Relaxed point defects in Ba3ScBi3 (Cmce)

Each is one defect in a periodic cell, named by the atoms that it adds and removes. Nearby atoms may have rearranged, and its site needn't be the most stable one. Unless it was free, the lattice is the bulk crystal's, which may come from another functional.

One Bi vacancy (Ba24Bi23Sc8, charge +3), relaxed in r2SCAN+rVV10:
55
Lattice="10.8779 -3.7407 0 0 -14.9628 0 0 -7.4814 -14.4951" pbc="T T T"
Sc 1.843 -11.216 -14.483
Bi 0.024 -17.05 -13.014
Bi 0.005 -9.534 -13.032
Bi 3.532 -20.258 -12.853
Bi 7.419 -23.987 -12.694
Bi 7.381 -16.477 -12.74
Bi 3.502 -12.723 -12.656
Ba 7.077 -20.083 -12.596
Ba 3.835 -16.363 -12.568
Ba 7.082 -12.612 -12.553
Ba 3.904 -8.891 -12.624
Ba 0.02 -21.104 -12.268
Ba -0.001 -13.643 -12.252
Ba 10.868 -13.673 -9.565
Ba 10.799 -21.059 -9.54
Ba 3.789 -20.045 -9.452
Ba 7.007 -16.349 -9.194
Ba 7.06 -8.828 -9.18
Ba 3.884 -12.659 -9.148
Bi 7.282 -20.217 -8.981
Bi 3.448 -16.5 -9.032
Bi 7.442 -12.738 -8.986
Bi 3.552 -8.928 -8.944
Bi 10.847 -17.005 -8.738
Bi 0.079 -5.709 -8.647
Sc 9.001 -18.684 -7.274
Sc 1.778 -14.97 -7.292
Sc 1.755 -7.548 -7.349
Sc 9.04 -11.194 -7.225
Bi 10.851 -20.404 -5.788
Bi 0.085 -9.077 -5.686
Bi 7.362 -17.194 -5.461
Bi 3.477 -13.525 -5.475
Bi 7.312 -9.671 -5.49
Ba 3.881 -17.09 -5.365
Ba 7.052 -13.589 -5.301
Ba 3.792 -10.092 -5.343
Ba 7.178 -6.074 -5.309
Ba 10.837 -16.299 -4.964
Ba 10.652 -8.783 -4.9
Ba 0.042 -1.315 -2.257
Ba 10.83 -12.549 -2.176
Ba 7.065 -17.332 -1.903
Ba 3.849 -13.636 -1.912
Ba 6.981 -9.873 -1.894
Bi 3.46 -9.643 -1.861
Bi 3.513 -2.323 -1.852
Bi 7.377 -13.453 -1.774
Bi 7.428 -5.968 -1.822
Ba 3.941 -6.11 -1.617
Bi 0.002 -12.901 -1.49
Bi 0.051 -5.43 -1.478
Sc 1.845 -11.205 -0.063
Sc 9.037 -14.976 0.001
Sc 9.051 -7.499 -0.021

One Bi vacancy (Ba24Bi23Sc8, charge +1), relaxed in r2SCAN+rVV10:
55
Lattice="10.8779 -3.7407 0 0 -14.9628 0 0 -7.4814 -14.4951" pbc="T T T"
Bi -0.001 -17.046 -13.004
Bi 10.872 -13.297 -13.001
Bi 3.49 -20.255 -12.752
Bi 7.389 -23.994 -12.722
Bi 7.388 -16.499 -12.74
Bi 3.491 -12.754 -12.724
Ba 7.041 -20.094 -12.588
Ba 3.851 -16.36 -12.579
Ba 7.044 -12.617 -12.572
Ba 3.867 -8.879 -12.562
Ba 0.001 -13.64 -12.251
Ba 10.87 -24.856 -12.247
Ba 10.858 -21.11 -9.507
Ba 0.037 -9.889 -9.491
Ba 3.821 -20.071 -9.243
Ba 7.029 -16.342 -9.187
Ba 3.869 -12.614 -9.168
Ba 7.061 -8.863 -9.176
Bi 7.355 -20.236 -9.017
Bi 3.477 -16.474 -9.035
Bi 7.421 -12.751 -9.012
Bi 3.544 -8.961 -8.947
Bi 10.855 -17.013 -8.742
Bi 0.061 -5.789 -8.701
Sc 9.013 -18.697 -7.262
Sc 1.81 -14.954 -7.27
Sc 9.058 -11.221 -7.24
Sc 1.887 -7.443 -7.22
Bi 10.851 -20.377 -5.769
Bi 0.078 -9.093 -5.717
Bi 7.348 -17.189 -5.476
Bi 3.475 -13.472 -5.47
Bi 7.396 -9.681 -5.477
Ba 3.825 -17.28 -5.366
Ba 7.034 -13.578 -5.323
Ba 3.826 -9.945 -5.331
Ba 6.977 -6.108 -5.348
Ba 10.85 -16.278 -4.988
Ba 0.013 -5.073 -5.009
Ba 10.871 -5.064 -2.265
Ba 10.859 -12.542 -2.214
Ba 7.028 -17.32 -1.915
Ba 3.841 -13.602 -1.912
Ba 7.025 -9.853 -1.919
Ba 3.854 -6.11 -1.882
Bi 7.382 -13.438 -1.779
Bi 3.489 -9.683 -1.791
Bi 7.378 -5.957 -1.808
Bi 3.485 -2.249 -1.818
Bi 10.874 -16.637 -1.496
Bi 0.01 -5.399 -1.509
Sc 9.028 -14.973 -0.003
Sc 1.838 -11.224 -0.018
Sc 9.032 -7.483 -0.016
Sc 1.835 -3.733 -0.002

One Bi vacancy (Ba24Bi23Sc8, charge +2, atomic moments summing to 0.3 μB), relaxed in r2SCAN+rVV10:
55
Lattice="10.8779 -3.7407 0 0 -14.9628 0 0 -7.4814 -14.4951" pbc="T T T"
Sc 9.04 -22.459 -14.492
Sc 1.844 -11.217 -14.489
Bi 0.02 -17.047 -13.011
Bi 0.004 -9.548 -13.017
Bi 3.516 -20.259 -12.805
Bi 7.41 -23.993 -12.706
Bi 7.389 -16.486 -12.745
Bi 3.504 -12.742 -12.69
Ba 7.059 -20.092 -12.591
Ba 3.842 -16.371 -12.578
Ba 7.072 -12.614 -12.561
Ba 3.892 -8.886 -12.589
Ba 0.013 -21.11 -12.259
Ba 0.006 -13.639 -12.25
Ba 10.815 -21.081 -9.523
Ba 0.013 -9.899 -9.521
Ba 3.791 -20.061 -9.351
Ba 7.009 -16.346 -9.193
Ba 3.87 -12.631 -9.161
Ba 7.055 -8.845 -9.177
Bi 7.305 -20.221 -9.002
Bi 3.448 -16.491 -9.038
Bi 7.423 -12.745 -8.997
Bi 3.541 -8.94 -8.946
Bi 10.839 -17.001 -8.739
Bi 0.052 -5.753 -8.684
Sc 8.994 -18.685 -7.272
Sc 1.782 -14.961 -7.287
Sc 1.833 -7.467 -7.267
Sc 9.042 -11.206 -7.233
Bi 10.836 -20.389 -5.783
Bi 0.078 -9.081 -5.704
Bi 7.345 -17.192 -5.467
Bi 3.468 -13.5 -5.474
Bi 7.354 -9.677 -5.474
Ba 3.849 -17.164 -5.369
Ba 7.042 -13.578 -5.312
Ba 3.802 -10.024 -5.341
Ba 7.11 -6.093 -5.33
Ba 10.838 -16.288 -4.978
Ba 10.787 -8.806 -4.962
Ba 0.024 -1.326 -2.257
Ba 10.844 -12.552 -2.193
Ba 7.053 -17.328 -1.906
Ba 3.851 -13.618 -1.908
Ba 7.003 -9.865 -1.905
Bi 7.384 -13.451 -1.774
Bi 3.476 -9.666 -1.83
Bi 7.408 -5.965 -1.82
Bi 3.507 -2.293 -1.837
Ba 3.905 -6.115 -1.723
Bi 0.005 -12.902 -1.492
Bi 0.04 -5.419 -1.496
Sc 1.848 -11.216 -0.041
Sc 9.049 -7.493 -0.025

One Ba vacancy (Ba23Bi24Sc8, charge -2), relaxed in r2SCAN+rVV10:
55
Lattice="10.8779 -3.7407 0 0 -14.9628 0 0 -7.4814 -14.4951" pbc="T T T"
Sc 1.764 -18.817 -14.36
Sc 9.101 -22.584 -14.342
Bi 10.874 -20.644 -13.072
Bi 10.872 -13.275 -13.06
Bi 3.545 -12.742 -12.76
Bi 7.184 -23.913 -12.738
Bi 3.592 -20.16 -12.693
Bi 7.404 -16.488 -12.728
Ba 7.079 -20.101 -12.593
Ba 3.869 -16.358 -12.618
Ba 7.152 -12.485 -12.584
Ba 3.647 -8.734 -12.551
Ba 0.03 -13.567 -12.224
Ba 0.005 -17.538 -9.639
Ba 10.874 -13.465 -9.599
Ba 3.826 -20.136 -9.205
Ba 7.022 -16.336 -9.193
Ba 3.849 -12.588 -9.206
Ba 7.072 -8.907 -9.233
Bi 3.473 -16.515 -9.056
Bi 7.404 -20.27 -9.03
Bi 7.368 -12.76 -8.987
Bi 3.518 -9.015 -8.966
Bi 10.875 -9.64 -8.768
Bi 10.875 -16.943 -8.73
Sc 9.054 -18.714 -7.299
Sc 1.829 -14.965 -7.304
Sc 9.042 -11.218 -7.21
Sc 1.828 -7.479 -7.208
Bi 0.008 -16.634 -5.785
Bi 10.871 -12.917 -5.737
Bi 7.384 -17.198 -5.504
Bi 3.499 -13.46 -5.499
Bi 7.37 -9.697 -5.44
Bi 3.5 -5.945 -5.448
Ba 3.832 -17.314 -5.345
Ba 7.045 -13.593 -5.294
Ba 3.838 -9.859 -5.297
Ba 7.035 -6.096 -5.343
Ba 0 -12.564 -5.04
Ba 10.875 -8.794 -4.98
Ba 0.006 -8.879 -2.221
Ba 10.869 -5.009 -2.222
Ba 6.998 -17.263 -1.918
Ba 3.873 -13.532 -1.9
Ba 7.024 -9.888 -1.883
Ba 3.851 -6.136 -1.897
Bi 7.391 -5.928 -1.79
Bi 3.458 -2.18 -1.807
Bi 7.442 -13.497 -1.728
Bi 3.461 -9.749 -1.726
Bi 10.875 -16.588 -1.58
Bi 0.005 -5.449 -1.503
Sc 9.053 -7.485 -0.021
Sc 1.836 -3.741 -0.021

One Ba vacancy (Ba23Bi24Sc8, charge -1, atomic moments summing to 0.6 μB), loosely relaxed in r2SCAN+rVV10:
55
Lattice="10.8779 -3.7407 0 0 -14.9628 0 0 -7.4814 -14.4951" pbc="T T T"
Sc 1.764 -18.797 -14.379
Sc 9.136 -22.597 -14.342
Bi 0.005 -16.901 -13.061
Bi 10.866 -13.27 -13.063
Bi 7.169 -23.893 -12.759
Bi 3.674 -20.133 -12.768
Bi 3.552 -12.719 -12.761
Bi 7.397 -16.485 -12.721
Ba 3.857 -16.304 -12.597
Ba 7.159 -12.513 -12.585
Ba 7.15 -20.067 -12.533
Ba 3.608 -8.745 -12.541
Ba 0.04 -13.547 -12.213
Ba 0.007 -17.514 -9.606
Ba 10.873 -13.473 -9.592
Ba 3.831 -20.13 -9.195
Ba 7.026 -16.337 -9.176
Ba 3.842 -12.589 -9.2
Ba 7.057 -8.904 -9.199
Bi 3.474 -16.517 -9.058
Bi 7.401 -20.276 -9.017
Bi 7.364 -12.754 -8.988
Bi 3.513 -9.015 -8.974
Bi 0 -5.898 -8.782
Bi 10.874 -16.944 -8.73
Sc 9.056 -18.712 -7.297
Sc 1.826 -14.968 -7.308
Sc 9.039 -11.217 -7.212
Sc 1.828 -7.485 -7.21
Bi 0.009 -16.637 -5.79
Bi 10.866 -12.909 -5.726
Bi 7.385 -17.198 -5.501
Bi 3.502 -13.463 -5.513
Bi 3.5 -5.946 -5.455
Ba 3.829 -17.315 -5.352
Bi 7.372 -9.709 -5.425
Ba 7.042 -13.594 -5.323
Ba 3.842 -9.854 -5.314
Ba 7.038 -6.097 -5.343
Ba 0.001 -12.564 -5.063
Ba 10.876 -8.797 -4.982
Ba 0 -8.868 -2.212
Ba 10.86 -5.027 -2.236
Ba 7.003 -17.314 -1.95
Ba 3.822 -13.561 -1.946
Ba 7.001 -9.88 -1.858
Ba 3.856 -6.115 -1.907
Bi 7.392 -5.943 -1.792
Bi 3.466 -2.183 -1.799
Bi 7.4 -13.557 -1.668
Bi 3.447 -9.754 -1.727
Bi 0.007 -12.857 -1.586
Bi 0.005 -5.453 -1.504
Sc 9.052 -7.49 -0.024
Sc 1.829 -3.739 -0.026

One Sc vacancy (Ba24Bi24Sc7, charge -2, atomic moments summing to 0.6 μB), relaxed in r2SCAN+rVV10:
55
Lattice="10.8779 -3.7407 0 0 -14.9628 0 0 -7.4814 -14.4951" pbc="T T T"
Sc 9.04 -14.969 -14.494
Bi 10.852 -13.225 -13.031
Bi 0.076 -17.11 -12.912
Bi 3.568 -20.245 -12.767
Ba 7.26 -20.395 -12.727
Bi 7.403 -16.561 -12.737
Bi 3.446 -12.771 -12.724
Bi 7.229 -9.053 -12.704
Ba 3.837 -16.412 -12.569
Ba 6.984 -12.622 -12.605
Ba 3.742 -8.835 -12.573
Ba 10.689 -24.628 -12.486
Ba 0.002 -13.741 -12.264
Ba -0.001 -9.866 -9.551
Ba 0.061 -17.42 -9.474
Ba 3.888 -20.124 -9.251
Ba 7.068 -16.395 -9.201
Ba 3.854 -12.619 -9.193
Ba 7.015 -8.875 -9.175
Bi 7.428 -20.241 -9.03
Bi 3.545 -16.516 -8.981
Bi 7.394 -12.775 -9.021
Bi 3.487 -9.043 -8.98
Bi 0.003 -5.893 -8.851
Bi 0.03 -13.284 -8.745
Sc 9.076 -18.712 -7.245
Sc 1.866 -14.976 -7.248
Sc 9.044 -11.213 -7.25
Sc 1.837 -7.466 -7.249
Bi 0.034 -16.655 -5.746
Bi 0.001 -9.058 -5.654
Bi 7.435 -17.173 -5.458
Bi 3.515 -13.4 -5.529
Bi 7.393 -9.667 -5.468
Bi 3.526 -5.92 -5.52
Ba 3.905 -17.304 -5.289
Ba 7.026 -13.568 -5.33
Ba 3.837 -9.802 -5.283
Ba 7.057 -6.052 -5.29
Ba 0.044 -12.504 -5.022
Ba 0.019 -5.103 -4.932
Ba 0.009 -1.246 -2.232
Ba 10.668 -12.763 -2.008
Ba 3.724 -13.578 -1.949
Ba 6.959 -9.819 -1.87
Ba 3.842 -6.053 -1.917
Ba 7.268 -17.031 -1.764
Bi 7.216 -13.404 -1.802
Bi 3.451 -9.605 -1.775
Bi 3.525 -2.243 -1.757
Bi 7.395 -5.888 -1.75
Bi 0.048 -12.827 -1.575
Bi 10.864 -9.218 -1.465
Sc 1.852 -11.223 -0.003
Sc 1.806 -3.739 -0.008

One interstitial Bi atom (Ba24Bi25Sc8, charge -1), relaxed in r2SCAN+rVV10:
57
Lattice="10.8779 -3.7407 0 0 -14.9628 0 0 -7.4814 -14.4951" pbc="T T T"
Sc 9.086 -14.932 -14.46
Sc 1.848 -11.301 -14.477
Bi 0.073 -17.09 -13.111
Ba 6.893 -20.282 -12.989
Bi 0.077 -9.557 -12.991
Bi 7.404 -24.008 -12.867
Bi 3.455 -20.335 -12.748
Bi 7.321 -16.355 -12.737
Bi 3.452 -12.877 -12.712
Ba 6.986 -12.635 -12.589
Ba 3.829 -8.928 -12.604
Ba 3.831 -16.47 -12.523
Ba 0.009 -21.121 -12.253
Ba 10.732 -17.451 -12.151
Bi 7.781 -18.769 -10.241
Ba 10.796 -21.106 -9.591
Ba 10.875 -13.587 -9.511
Ba 6.991 -9.164 -9.325
Ba 4.221 -20.093 -9.187
Ba 3.752 -12.569 -9.19
Bi 3.511 -8.997 -9.065
Bi 3.348 -16.591 -9.026
Bi 7.433 -12.593 -9.038
Ba 6.704 -15.893 -8.913
Bi 0.09 -5.778 -8.767
Bi 0.158 -13.147 -8.665
Bi 7.541 -21.049 -8.349
Sc 8.958 -18.629 -7.462
Sc 1.927 -7.427 -7.283
Sc 1.832 -14.961 -7.226
Sc 9.136 -11.143 -7.222
Bi 0.091 -9.138 -5.8
Bi 10.824 -20.222 -5.716
Bi 7.361 -17.126 -5.544
Bi 3.614 -13.447 -5.539
Ba 7.118 -13.491 -5.373
Ba 3.923 -9.83 -5.385
Bi 7.466 -9.652 -5.449
Bi 3.551 -5.96 -5.436
Ba 3.825 -17.326 -5.33
Ba 0.019 -12.557 -5.064
Ba 7.096 -6.044 -5.056
Ba 0.071 -4.947 -5.044
Ba 0.109 -8.793 -2.308
Ba 0.054 -1.356 -2.231
Ba 7.047 -17.281 -2.006
Ba 3.891 -13.635 -2.026
Bi 7.501 -13.454 -1.925
Ba 7.125 -9.813 -1.917
Ba 3.892 -6.143 -1.874
Bi 3.593 -9.739 -1.81
Bi 3.515 -2.276 -1.761
Bi 0.075 -12.937 -1.577
Bi 7.431 -5.845 -1.646
Bi 10.866 -9.154 -1.516
Sc 9.133 -15.006 -0.104
Sc 1.917 -11.289 -0.084

One interstitial Bi atom (Ba24Bi25Sc8, charge +2, atomic moments summing to 0.6 μB), relaxed in r2SCAN+rVV10:
57
Lattice="10.8779 -3.7407 0 0 -14.9628 0 0 -7.4814 -14.4951" pbc="T T T"
Sc 1.843 -18.684 -14.462
Sc 9.136 -14.956 -14.467
Sc 1.931 -11.207 -14.449
Bi 10.85 -20.792 -12.989
Bi 0.061 -9.541 -12.962
Bi 3.499 -20.224 -12.698
Bi 7.449 -16.433 -12.706
Bi 3.546 -12.763 -12.702
Ba 3.891 -16.361 -12.552
Ba 7.049 -12.65 -12.595
Bi 7.486 -23.933 -12.533
Ba 7.097 -19.939 -12.455
Ba 3.645 -8.941 -12.266
Ba 0.086 -21.11 -12.235
Ba 0.062 -13.64 -12.231
Ba 10.864 -21.128 -9.475
Ba 10.824 -13.646 -9.436
Ba 7.023 -16.316 -9.169
Ba 3.839 -20.072 -9.128
Ba 3.833 -12.633 -9.142
Bi 7.36 -20.245 -8.99
Bi 3.48 -16.498 -9.033
Bi 7.362 -12.696 -9.04
Ba 6.946 -8.838 -8.972
Bi 3.445 -9.046 -8.877
Bi 10.869 -17.042 -8.76
Bi 10.847 -9.549 -8.745
Sc 9.035 -18.705 -7.27
Sc 1.827 -14.974 -7.271
Sc 9.014 -11.201 -7.235
Sc 1.8 -7.444 -7.193
Bi 10.865 -20.341 -5.729
Bi 10.831 -12.865 -5.718
Bi 7.368 -17.107 -5.59
Bi 3.481 -13.399 -5.544
Ba 3.861 -17.294 -5.384
Ba 6.997 -13.544 -5.373
Bi 7.368 -9.704 -5.415
Ba 7.024 -6.103 -5.36
Bi 3.476 -5.926 -5.439
Ba 3.831 -9.804 -5.29
Ba 10.876 -16.26 -5.085
Ba 10.85 -8.773 -5.001
Ba 7.335 -17.584 -2.211
Ba 0.095 -8.757 -2.238
Ba 0.133 -1.375 -2.238
Ba 3.664 -13.351 -2.108
Ba 7.018 -9.664 -1.899
Ba 3.901 -6.07 -1.913
Bi 7.479 -6.022 -1.79
Bi 3.646 -2.239 -1.79
Bi 7.461 -13.218 -1.747
Bi 3.495 -9.645 -1.726
Bi 0.011 -12.878 -1.532
Bi 0.115 -5.352 -1.502
Bi 5.775 -15.267 -0.203
Sc 9.088 -14.968 -0.026

One interstitial Ba atom (Ba25Bi24Sc8, charge +1, atomic moments summing to 0.6 μB), relaxed in r2SCAN+rVV10:
57
Lattice="10.8779 -3.7407 0 0 -14.9628 0 0 -7.4814 -14.4951" pbc="T T T"
Ba 5.194 -22.415 -14.49
Sc 9.15 -22.441 -14.488
Sc 9.141 -14.955 -14.489
Sc 1.843 -18.73 -14.445
Bi 0.038 -16.991 -12.957
Bi 0.092 -9.569 -12.955
Bi 3.569 -12.778 -12.759
Bi 7.44 -24.018 -12.661
Bi 7.463 -16.42 -12.705
Bi 3.534 -20.216 -12.579
Ba 3.878 -16.393 -12.573
Ba 7.095 -12.639 -12.585
Ba 7.298 -19.92 -12.417
Ba 0.056 -21.116 -12.258
Ba 0.113 -13.604 -12.265
Ba 3.6 -9.219 -12.044
Ba 0.04 -17.409 -9.499
Ba 10.839 -13.645 -9.411
Ba 7.054 -16.322 -9.169
Ba 3.891 -12.687 -9.195
Ba 3.885 -20.101 -9.085
Ba 7.057 -8.879 -9.116
Bi 7.399 -20.291 -8.962
Bi 3.515 -16.505 -9.038
Bi 7.398 -12.719 -9.014
Bi 10.863 -17.056 -8.792
Bi 3.507 -9.093 -8.762
Bi 0.016 -5.834 -8.747
Sc 9.055 -18.719 -7.267
Sc 1.823 -14.975 -7.309
Sc 9.044 -11.196 -7.215
Sc 1.816 -7.445 -7.165
Bi 0.025 -16.593 -5.731
Bi 3.501 -13.323 -5.707
Bi 10.854 -12.857 -5.698
Bi 7.381 -17.146 -5.555
Ba 3.869 -17.293 -5.39
Bi 7.398 -9.681 -5.437
Bi 3.5 -5.912 -5.435
Ba 7.031 -13.552 -5.349
Ba 3.883 -9.737 -5.269
Ba 7.049 -6.095 -5.325
Ba 10.842 -16.258 -5.111
Ba 0 -5.018 -4.96
Ba 3.525 -13.167 -2.397
Ba 0.073 -8.789 -2.217
Ba 0.092 -1.319 -2.231
Ba 7.283 -17.44 -2.085
Ba 7.075 -9.794 -1.879
Ba 3.924 -6.078 -1.918
Bi 3.567 -2.218 -1.89
Bi 7.445 -13.366 -1.817
Bi 7.486 -5.985 -1.785
Bi 3.531 -9.628 -1.715
Bi 0.034 -12.873 -1.602
Bi 0.108 -5.391 -1.477
Sc 1.947 -3.698 -0.033

One interstitial Sc atom (Ba24Bi24Sc9, charge +2, atomic moments summing to 0.7 μB), relaxed in r2SCAN+rVV10:
57
Lattice="10.8779 -3.7407 0 0 -14.9628 0 0 -7.4814 -14.4951" pbc="T T T"
Sc 5.47 -22.433 -14.484
Sc 8.969 -22.432 -14.483
Sc 1.868 -18.741 -14.473
Bi 0.048 -9.592 -12.954
Bi 3.65 -20.5 -12.924
Bi 0.032 -17.14 -12.926
Bi 3.537 -12.805 -12.771
Bi 7.248 -23.986 -12.715
Bi 7.444 -16.446 -12.724
Ba 3.895 -16.364 -12.565
Ba 7.054 -12.658 -12.597
Ba 7.238 -19.921 -12.39
Ba 10.826 -24.874 -12.296
Ba 0.091 -13.657 -12.275
Ba 3.61 -9.149 -12.141
Ba 10.86 -21.154 -9.42
Ba 10.83 -13.654 -9.413
Ba 3.829 -20.133 -9.199
Ba 7.021 -16.324 -9.158
Ba 3.862 -12.658 -9.199
Ba 7.002 -8.882 -9.11
Bi 3.48 -16.554 -9.039
Bi 7.374 -12.728 -9.035
Bi 7.35 -20.273 -8.947
Bi 10.844 -17.079 -8.799
Bi 10.869 -9.6 -8.797
Bi 3.476 -9.07 -8.792
Sc 1.821 -14.988 -7.31
Sc 9.025 -18.711 -7.243
Sc 9.009 -11.203 -7.241
Sc 1.801 -7.436 -7.17
Bi 0.009 -16.571 -5.692
Bi 3.491 -13.36 -5.675
Bi 10.828 -12.835 -5.684
Bi 7.36 -17.131 -5.541
Bi 3.469 -5.869 -5.458
Ba 7.017 -13.543 -5.368
Bi 7.36 -9.698 -5.443
Ba 3.843 -17.263 -5.299
Ba 3.837 -9.763 -5.283
Ba 7.005 -6.104 -5.341
Ba 10.86 -16.25 -5.114
Ba 10.826 -8.762 -5.011
Ba 3.609 -13.251 -2.32
Ba 10.823 -12.523 -2.193
Ba 0.088 -1.291 -2.204
Ba 7.249 -17.47 -2.094
Ba 6.992 -9.767 -1.893
Ba 3.889 -6.079 -1.934
Bi 7.238 -13.391 -1.751
Bi 7.46 -5.995 -1.795
Bi 3.437 -9.613 -1.712
Bi 3.705 -16.883 -1.568
Bi 10.846 -16.543 -1.558
Bi 0.139 -5.335 -1.527
Sc 9.113 -7.487 -0.012
Sc 1.946 -3.686 -0.001

Bi in place of one Ba atom (Ba23Bi25Sc8, charge -3), relaxed in r2SCAN+rVV10:
56
Lattice="10.8779 -3.7407 0 0 -14.9628 0 0 -7.4814 -14.4951" pbc="T T T"
Sc 1.827 -18.769 -14.406
Sc 9.942 -23.601 -13.287
Bi 10.859 -20.698 -13.078
Bi 10.753 -13.249 -13.126
Bi 4.003 -20.013 -13.022
Ba 7.369 -20.351 -12.792
Bi 7.364 -16.564 -12.768
Bi 3.47 -12.68 -12.753
Bi 7.188 -9.037 -12.671
Ba 3.85 -16.27 -12.634
Ba 7.069 -12.561 -12.614
Ba 3.584 -8.64 -12.584
Ba 10.855 -17.354 -12.24
Bi 1.375 -20.74 -11.648
Ba 0.103 -17.646 -9.666
Ba 10.856 -13.361 -9.677
Ba 3.872 -20.148 -9.272
Ba 7.048 -16.388 -9.239
Ba 3.806 -12.558 -9.211
Ba 7.036 -8.936 -9.158
Bi 7.451 -20.316 -9.125
Bi 3.506 -16.506 -9.072
Bi 7.331 -12.809 -9.01
Bi 3.484 -8.997 -8.955
Bi 10.84 -16.891 -8.751
Bi 10.706 -9.627 -8.54
Sc 9.053 -18.756 -7.362
Sc 1.775 -14.976 -7.379
Sc 1.781 -7.475 -7.174
Sc 8.94 -11.332 -7.106
Bi 0.003 -16.677 -5.83
Bi 10.87 -12.933 -5.663
Bi 3.413 -13.435 -5.596
Bi 7.366 -17.258 -5.522
Bi 3.464 -5.901 -5.479
Bi 7.283 -9.692 -5.441
Ba 6.99 -6.076 -5.356
Ba 3.807 -17.31 -5.347
Ba 6.928 -13.643 -5.345
Ba 3.762 -9.845 -5.288
Ba 10.815 -16.317 -5.057
Ba 10.795 -8.836 -4.926
Ba 10.785 -4.985 -2.265
Ba 3.7 -13.535 -2.064
Ba 10.574 -12.782 -2.107
Bi 7.146 -13.374 -1.884
Ba 6.874 -9.876 -1.898
Ba 3.777 -6.068 -1.93
Ba 7.084 -16.966 -1.81
Bi 3.32 -9.637 -1.766
Bi 7.326 -5.878 -1.805
Bi 3.426 -2.172 -1.801
Bi 10.796 -16.546 -1.562
Bi 10.855 -9.265 -1.477
Sc 8.978 -7.527 -0.089
Sc 1.752 -3.709 -0.029

Bi in place of one Ba atom (Ba23Bi25Sc8, charge -2, atomic moments summing to 0.6 μB), relaxed in r2SCAN+rVV10:
56
Lattice="10.8779 -3.7407 0 0 -14.9628 0 0 -7.4814 -14.4951" pbc="T T T"
Sc 1.808 -18.79 -14.4
Sc 9.835 -23.498 -13.4
Bi 10.754 -13.254 -13.103
Bi 10.87 -20.737 -13.002
Bi 3.862 -20.084 -12.882
Ba 7.31 -20.328 -12.779
Bi 7.355 -16.576 -12.765
Bi 3.459 -12.688 -12.751
Bi 7.159 -9.047 -12.672
Ba 3.838 -16.272 -12.632
Ba 7.077 -12.567 -12.601
Ba 3.662 -8.814 -12.569
Ba 10.844 -17.358 -12.244
Bi 1.179 -21.167 -11.931
Ba 0.015 -17.529 -9.559
Ba 0.013 -9.7 -9.641
Ba 3.844 -20.161 -9.248
Ba 7.025 -16.37 -9.23
Ba 3.837 -12.579 -9.198
Ba 7.028 -8.903 -9.168
Bi 7.405 -20.264 -9.09
Bi 3.467 -16.531 -9.076
Bi 7.368 -12.779 -9.012
Bi 3.497 -9.017 -8.95
Bi 10.845 -16.93 -8.758
Bi 10.856 -9.629 -8.73
Sc 9.027 -18.71 -7.317
Sc 1.795 -14.968 -7.348
Sc 9.011 -11.253 -7.195
Sc 1.821 -7.485 -7.172
Bi 10.869 -20.384 -5.804
Bi 3.445 -13.426 -5.579
Bi 10.863 -12.853 -5.646
Bi 7.378 -17.191 -5.499
Bi 7.351 -9.651 -5.485
Bi 3.493 -5.9 -5.484
Ba 3.83 -17.295 -5.352
Ba 6.983 -13.571 -5.324
Ba 3.811 -9.825 -5.28
Ba 7.014 -6.056 -5.332
Ba 10.843 -16.257 -5.097
Ba 10.846 -8.823 -4.931
Ba 10.779 -4.96 -2.244
Ba 10.579 -12.765 -2.075
Ba 3.725 -13.545 -2.04
Ba 6.908 -9.863 -1.921
Ba 3.785 -6.073 -1.929
Ba 7.053 -16.963 -1.835
Bi 7.158 -13.364 -1.832
Bi 7.328 -5.868 -1.785
Bi 3.408 -2.187 -1.809
Bi 3.342 -9.674 -1.731
Bi 10.778 -16.501 -1.617
Bi 10.837 -9.264 -1.476
Sc 8.966 -7.524 -0.079
Sc 1.74 -3.721 -0.041

Bi in place of one Ba atom (Ba23Bi25Sc8, charge -4, atomic moments summing to 0.6 μB), loosely relaxed in r2SCAN+rVV10:
56
Lattice="10.8779 -3.7407 0 0 -14.9628 0 0 -7.4814 -14.4951" pbc="T T T"
Sc 1.796 -18.823 -14.371
Sc 9.935 -23.553 -13.282
Bi 0.009 -16.91 -13.078
Bi 10.762 -13.285 -13.12
Bi 4.026 -20.031 -13.008
Ba 7.384 -20.378 -12.807
Bi 7.363 -16.556 -12.77
Bi 3.48 -12.696 -12.758
Ba 3.82 -16.323 -12.661
Bi 7.151 -9.049 -12.682
Ba 7.071 -12.552 -12.614
Ba 3.58 -8.606 -12.586
Ba 10.858 -17.338 -12.25
Bi 1.324 -20.732 -11.646
Ba 0.095 -17.665 -9.72
Ba 10.864 -13.32 -9.679
Ba 3.837 -20.166 -9.322
Ba 7.036 -16.391 -9.249
Ba 3.813 -12.559 -9.22
Ba 7.047 -8.95 -9.191
Bi 7.436 -20.311 -9.104
Bi 3.5 -16.509 -9.073
Bi 7.338 -12.813 -9.01
Bi 3.492 -9.01 -8.936
Bi 10.84 -16.885 -8.751
Bi 10.725 -9.616 -8.505
Sc 9.057 -18.753 -7.363
Sc 1.77 -14.979 -7.382
Sc 1.786 -7.479 -7.154
Sc 8.946 -11.322 -7.1
Bi 0.002 -16.665 -5.816
Bi 10.864 -12.939 -5.656
Bi 3.416 -13.437 -5.603
Bi 7.361 -17.252 -5.534
Bi 3.474 -5.891 -5.477
Bi 7.287 -9.677 -5.439
Ba 6.992 -6.067 -5.358
Ba 3.808 -17.297 -5.344
Ba 6.932 -13.629 -5.338
Ba 3.759 -9.839 -5.27
Ba 10.815 -16.333 -5.048
Ba 10.796 -8.822 -4.915
Ba 10.796 -4.973 -2.239
Ba 10.6 -12.803 -2.084
Ba 3.701 -13.498 -2.047
Bi 7.161 -13.372 -1.901
Ba 6.847 -9.894 -1.885
Ba 3.767 -6.102 -1.926
Ba 7.118 -16.943 -1.785
Bi 3.307 -9.619 -1.78
Bi 7.328 -5.885 -1.809
Bi 3.424 -2.166 -1.808
Bi 10.79 -16.557 -1.585
Bi 10.867 -9.274 -1.481
Sc 8.985 -7.541 -0.098
Sc 1.768 -3.722 -0.036
